Relaxed point defects in WTi3C4 (Cmmm)

Each is one defect in a periodic cell, named by the atoms that it adds and removes. Nearby atoms may have rearranged, and its site needn't be the most stable one. Unless it was free, the lattice is the bulk crystal's, which may come from another functional.

Cu in place of one Ti atom (C48CuTi35W12), relaxed in r2SCAN:
96
Lattice="8.6311 -6.1394 0 -8.6311 -6.1394 0 0 6.1394 -9.1767" pbc="T T T"
W 0.013 -6.123 -9.154
Ti 0.007 -3.088 -9.164
W 4.302 -3.087 -9.154
Ti -4.323 0.019 -9.164
C 6.472 -0.002 -9.175
C -2.156 3.071 -9.175
Ti -2.207 -4.606 -7.647
C -0.057 -4.631 -7.647
Cu 2.158 -4.605 -7.647
Ti 2.164 -1.571 -7.647
Ti -6.48 -1.499 -7.647
C -4.325 -1.531 -7.647
Ti -2.158 -1.535 -7.647
C 0.009 -1.539 -7.647
C 4.311 -1.543 -7.647
Ti 6.473 -1.535 -7.647
Ti -2.109 1.536 -7.647
C 0.008 1.526 -7.647
Ti 2.158 1.535 -7.647
C 4.307 1.544 -7.647
C -4.258 1.561 -7.647
C 0.004 4.612 -7.647
C 2.13 -6.167 -6.093
C -2.159 -6.141 -6.12
W 0.013 -6.123 -6.141
C -6.466 -3.072 -6.116
W -4.33 -3.058 -6.112
C -2.171 -3.068 -6.118
Ti 0.007 -3.088 -6.131
W 4.302 -3.087 -6.141
C 6.475 -3.068 -6.12
C 2.185 -3.042 -6.093
Ti -4.323 0.019 -6.131
C -2.144 -0.001 -6.118
W 0.015 -0.012 -6.112
C 2.15 0.002 -6.116
Ti 4.303 -0.008 -6.114
Ti 0.012 3.078 -6.114
C -0.002 -7.669 -4.582
Ti -6.473 -4.605 -4.574
C -4.318 -4.594 -4.586
Ti -2.159 -4.606 -4.593
C 0.004 -4.609 -4.597
Ti 2.158 -4.605 -4.626
C 4.312 -4.6 -4.597
Ti -6.474 -1.552 -4.577
C -4.314 -1.541 -4.59
Ti -2.158 -1.535 -4.591
C -0.002 -1.528 -4.59
Ti 2.158 -1.518 -4.577
C 4.318 -1.54 -4.582
Ti 6.473 -1.535 -4.597
Ti -2.156 1.536 -4.593
C 0.002 1.524 -4.586
C -2.147 -6.138 -3.061
W -0.001 -6.14 -3.078
C 2.147 -6.14 -3.059
Ti 4.32 -6.137 -3.072
C -6.463 -3.069 -3.059
C -2.168 -3.071 -3.057
Ti -0.004 -3.072 -3.072
C 2.168 -3.069 -3.059
W 4.317 -3.069 -3.078
C 6.463 -3.071 -3.061
C -2.147 0.001 -3.057
C 2.147 -0.001 -3.059
Ti -0.004 -9.212 -3.045
Ti -4.311 -6.137 -3.045
W -4.314 -3.069 -3.04
W -0.001 -0.001 -3.04
C 0.004 -10.749 -1.521
C -4.314 -7.681 -1.528
Ti -2.158 -7.674 -1.527
C -0.002 -7.668 -1.528
Ti 2.158 -7.657 -1.541
C 4.318 -7.679 -1.535
Ti -6.473 -4.605 -1.492
C -4.32 -4.6 -1.521
Ti -2.156 -4.603 -1.525
C 0.002 -4.615 -1.532
Ti 2.158 -4.605 -1.543
C 4.314 -4.594 -1.532
Ti 6.472 -4.606 -1.525
Ti 2.157 -1.552 -1.541
Ti -2.158 -1.535 -1.52
C -0.002 -1.53 -1.535
C -2.171 -9.208 0.001
C 2.185 -9.182 -0.025
C -6.501 -6.167 -0.025
W 0.015 -6.151 -0.005
C -2.144 -6.141 0.001
C 2.15 -6.137 -0.002
Ti 4.303 -6.148 -0.004
Ti 0.012 -3.061 -0.004
C 2.165 -3.072 -0.002
W 4.301 -3.058 -0.005

Cu in place of one W atom (C48CuTi36W11), relaxed in r2SCAN:
96
Lattice="8.6311 -6.1394 0 -8.6311 -6.1394 0 0 6.1394 -9.1767" pbc="T T T"
C -2.158 -3.079 -9.176
C 2.163 -3.079 -9.176
C -6.428 0.002 -9.176
Ti -4.276 0.001 -9.176
C -2.147 0.001 -9.176
C 2.152 0.001 -9.176
Ti 4.281 0.001 -9.176
C 6.433 0.001 -9.176
C -2.158 3.082 -9.176
C 2.163 3.082 -9.176
Ti -2.132 -4.627 -7.666
Ti 2.137 -4.627 -7.666
Ti -6.494 -1.509 -7.666
Ti 6.499 -1.509 -7.666
C 0.003 -4.593 -7.598
C -4.306 -1.543 -7.645
Ti -2.138 -1.543 -7.643
C 0.003 -1.526 -7.645
Ti 2.144 -1.543 -7.643
C 4.311 -1.543 -7.645
C -4.306 1.546 -7.645
Ti -2.138 1.546 -7.643
C 0.003 1.53 -7.645
Ti 2.144 1.546 -7.643
C 4.311 1.546 -7.645
C 0.003 4.596 -7.598
W 0.003 -6.138 -6.154
C -2.148 -6.138 -6.126
C 2.154 -6.138 -6.126
C -6.457 -3.07 -6.115
W -4.313 -3.068 -6.133
C -2.169 -3.067 -6.115
C 2.174 -3.067 -6.115
W 4.318 -3.068 -6.133
C 6.463 -3.07 -6.115
Ti 0.003 -3.044 -6.093
Ti -4.314 0.001 -6.127
C -2.142 0.001 -6.11
W 0.003 0.002 -6.081
C 2.147 0.001 -6.11
Ti 4.32 0.001 -6.127
Ti 0.003 3.047 -6.093
C 0.003 -7.677 -4.586
Ti -6.463 -4.603 -4.573
C -4.313 -4.595 -4.587
Ti -2.163 -4.603 -4.602
C 0.003 -4.599 -4.586
Ti 2.168 -4.603 -4.602
C 4.318 -4.595 -4.587
Ti 6.469 -4.603 -4.573
Ti -6.463 -1.534 -4.602
C -4.313 -1.541 -4.587
Ti -2.162 -1.534 -4.573
C 0.003 -1.538 -4.589
Ti 2.168 -1.534 -4.573
C 4.318 -1.541 -4.587
Ti 6.469 -1.534 -4.602
C 0.003 1.541 -4.589
Ti 0.003 -9.183 -3.082
C -2.142 -6.138 -3.065
W 0.003 -6.138 -3.093
C 2.147 -6.138 -3.065
C -6.457 -3.067 -3.06
C -2.169 -3.07 -3.06
Ti 0.003 -3.092 -3.082
C 2.174 -3.07 -3.06
C 6.463 -3.067 -3.06
Ti -4.314 -6.138 -3.048
Ti 4.32 -6.138 -3.048
W -4.313 -3.068 -3.042
W 4.318 -3.068 -3.042
C -2.148 0.001 -3.049
W 0.003 0.001 -3.02
C 2.153 0.002 -3.049
C 0.003 -10.733 -1.576
C 0.003 -1.543 -1.577
C -4.306 -7.683 -1.53
Ti -2.138 -7.682 -1.532
C 0.003 -7.666 -1.529
Ti 2.144 -7.682 -1.532
C 4.311 -7.683 -1.53
Ti -6.494 -4.627 -1.509
C -4.306 -4.593 -1.53
Ti -2.138 -4.593 -1.532
C 0.003 -4.61 -1.529
Ti 2.144 -4.593 -1.532
C 4.311 -4.593 -1.53
Ti 6.499 -4.627 -1.509
Ti -2.132 -1.509 -1.509
Ti 2.138 -1.509 -1.509
Ti 0.003 -9.252 0.001
W -4.313 -9.208 0.001
Cu -8.628 -6.138 0.001
W 0.003 -6.138 0.001
W -4.313 -3.068 0.001
Ti 0.003 -3.024 0.001

Cu in place of one C atom (C47CuTi36W12), relaxed in r2SCAN:
96
Lattice="8.6311 -6.1394 0 -8.6311 -6.1394 0 0 6.1394 -9.1767" pbc="T T T"
W 0 0.007 -9.164
Ti 0 3.047 -9.168
Ti -2.343 -4.608 -7.647
Ti 2.343 -4.608 -7.647
Cu 0 -4.523 -7.647
Ti -2.148 -1.553 -7.647
Ti 2.148 -1.553 -7.647
Ti -6.484 -1.521 -7.647
C -4.314 -1.545 -7.647
C 0 -1.527 -7.647
C 4.314 -1.545 -7.647
Ti 6.484 -1.521 -7.647
C -4.286 1.535 -7.647
Ti -2.168 1.539 -7.647
C 0 1.527 -7.647
Ti 2.168 1.539 -7.647
C 4.286 1.535 -7.647
C 0 4.615 -7.647
C -2.144 -6.143 -6.113
C 2.144 -6.143 -6.113
C -6.465 -3.078 -6.117
W -4.324 -3.057 -6.101
C -2.164 -3.07 -6.111
C 2.164 -3.07 -6.111
W 4.324 -3.057 -6.101
C 6.465 -3.078 -6.117
Ti -4.299 -0.017 -6.104
C -2.148 0.003 -6.118
W 0 0.007 -6.131
C 2.148 0.003 -6.118
Ti 4.299 -0.017 -6.104
Ti 0 3.047 -6.126
W 0 -6.273 -5.971
Ti 0 -2.919 -5.966
C 0 -7.707 -4.566
C -4.319 -4.597 -4.585
Ti -2.148 -4.605 -4.6
C 0 -4.611 -4.596
Ti 2.148 -4.605 -4.6
C 4.319 -4.597 -4.585
Ti -6.445 -1.549 -4.583
C -4.315 -1.533 -4.586
Ti -2.184 -1.528 -4.581
C 0 -1.507 -4.564
Ti 2.184 -1.528 -4.581
C 4.315 -1.533 -4.586
Ti 6.445 -1.549 -4.583
Ti -2.16 1.534 -4.591
C 0 1.526 -4.59
Ti 2.16 1.534 -4.591
Ti 0 -9.215 -3.085
Ti -4.316 -6.136 -3.059
C -2.15 -6.134 -3.054
C 2.15 -6.134 -3.054
Ti 4.316 -6.136 -3.059
C -6.459 -3.075 -3.062
W -4.316 -3.068 -3.059
C -2.173 -3.075 -3.056
C 2.173 -3.075 -3.056
W 4.316 -3.068 -3.059
C 6.459 -3.075 -3.062
C -2.15 0.005 -3.064
W 0 0.011 -3.078
C 2.15 0.005 -3.064
W 0 -6.129 -3.04
Ti 0 -3.075 -3.033
C 0 -7.646 -1.554
C 0 -1.567 -1.551
C 0 -10.75 -1.521
C -4.315 -7.672 -1.532
Ti -2.184 -7.667 -1.536
Ti 2.184 -7.667 -1.536
C 4.315 -7.672 -1.532
Ti -6.483 -4.605 -1.518
C -4.312 -4.597 -1.533
Ti -2.16 -4.605 -1.527
C 0 -4.614 -1.528
Ti 2.16 -4.605 -1.527
C 4.312 -4.597 -1.533
Ti 6.483 -4.605 -1.518
Ti -2.186 -1.549 -1.535
Ti 2.186 -1.549 -1.535
Ti 0 -9.058 -0.151
W 0 -0.134 -0.147
C -2.164 -9.21 -0.006
C 2.164 -9.21 -0.006
Ti -4.299 -6.157 -0.013
Ti 4.299 -6.157 -0.013
C -6.487 -6.143 -0.005
C -2.148 -6.136 0
C 2.148 -6.136 0
C 6.487 -6.143 -0.005
W -4.308 -3.057 -0.017
C -2.166 -3.078 0
C 2.166 -3.078 0
W 4.308 -3.057 -0.017
